Computed properties of CsRbMgMnF6 (Pmmm)

This crystal was derived from Rb2MgMnF6 (P4/mmm; itself a constructed crystal) by replacing 50% of the Rb by Cs in an ordered pattern.

How was it computed?
r2SCAN: meta-GGA DFT (VASP), gave the structure
HSE06: hybrid DFT (Quantum ESPRESSO), at the r2SCAN geometry

Computing times, on virtual CPUs of a shared Intel Xeon server
Method | k-points | One run
r2SCAN (VASP) | 4×4×6 | not given
mBEEF (VASP) | 4×4×6 | not given
rSCAN (VASP) | 4×4×6 | not given
HSE06 (Quantum ESPRESSO) | 2×2×3 | 5.4 min on 16 CPUs
RS-DDH (VASP) | 2×2×3 | not given
PBEsol+DMFT (w2dynamics) | 8×6×6 | not given
One run is the wall time to compute the 10-atom cell from scratch, at fixed geometry with those k-points, plus any analysis of its bands, orbitals and charges, which differs between methods. One run of RS-DDH (VASP) leaves out the run for its permittivity. DMFT's k-points and times are for primitive cells, which can have fewer atoms, and one run covers its bands and all the iterations of its loop.

The HSE06 k-mesh misses a band edge, which was reached by a step of 0.28 eV along the r2SCAN bands. The formation energy's elemental references include antiferromagnetic fcc Mn. The spins were started parallel, and another order may lie lower.

Where are the atoms?
The crystal is orthorhombic (Pmmm). Its primitive cell in JSON:
{"lattice_angstrom": [[-5.9145, 0.0, 0.0], [0.0, -5.9558, 0.0], [0.0, 0.0, 4.1968]], "species": ["F", "F", "F", "F", "F", "F", "Mg", "Mn", "Cs", "Rb"], "fractional": [[0.0, 0.0, 0.5], [0.5, 0.5, 0.5], [0.2473, 0.2352, 0.0], [0.7527, 0.7648, 0.0], [0.7527, 0.2352, 0.0], [0.2473, 0.7648, 0.0], [0.0, 0.0, 0.0], [0.5, 0.5, 0.0], [0.0, 0.5, 0.5], [0.5, 0.0, 0.5]]}

What does the calculation predict?
Method | Band gap (eV) | Formation energy (eV/atom) | Spin moment per atom (μB) | Volume per atom (Å³)
r2SCAN | 3.55 | −3.271 | 0.50 | 14.78
HSE06 | 5.44 | n/a | 0.50 | n/a

In r2SCAN the valence edge is mainly Mn d and F p; the conduction edge is mainly Mn d. The hybrid RS-DDH in the program VASP disagrees on the band gap, giving 7.71 eV. PBEsol in the program VASP disagrees on the band gap, giving 2.06 eV. Dynamical mean-field theory (PBEsol+DMFT in w2dynamics; U = 6.8 eV and J = 0.76 eV on Mn d; a static U of 12 eV on F p) describes the paramagnet at 600 K. Such results depend on U and J. The paramagnet is an insulator, but the Monte Carlo doesn't settle the size of its gap. It has unscreened d moments of up to 4.9 μB.

What is known of its stability?
At 0 K, PBEsol in the program VASP finds no imaginary vibration at the zone centre.